Relaxed structures from a DFT study of gaseous CHF2CHF2; name: 1,1,2,2-tetrafluoroethane

They can include metastable forms and fragments. An ion may have rearranged or come apart. Learned potentials proposed many of the starting structures.

The neutral form of the molecule with SMILES FC(F)C(F)F (2 C, 4 F and 2 H atoms, singlet), relaxed in ωB97X-D3(BJ):
8
pbc="F F F"
F 1.263 0.937 0.78
C 0.763 -0.022 -0.036
F 1.184 -1.227 0.416
C -0.763 0.022 0.036
F -1.184 1.227 -0.417
F -1.263 -0.937 -0.78
H 1.132 0.136 -1.054
H -1.132 -0.136 1.054

The cation of the molecule with SMILES FC(F)C(F)F (2 C, 4 F and 2 H atoms, charge +1, doublet), relaxed in ωB97X-D3(BJ):
8
pbc="F F F"
F 1.403 0.92 0.66
C 1.01 -0.011 -0.129
F 1.327 -1.197 0.239
C -1.009 0.011 0.129
F -1.327 1.196 -0.24
F -1.402 -0.92 -0.659
H 1 0.204 -1.205
H -1.001 -0.203 1.205

The anion of the molecule with SMILES FC(F)C(F)F (2 C, 4 F and 2 H atoms, charge -1, doublet), relaxed in ωB97X-D3(BJ):
8
pbc="F F F"
F 1.792 -0.652 0.574
C 0.722 -0.418 -0.289
F 0.597 -1.621 -0.982
C -0.506 -0.01 0.4
F -1.608 2.3 -0.211
F -0.949 -0.928 1.298
H 1.028 0.35 -1.003
H -1.075 0.979 0.213
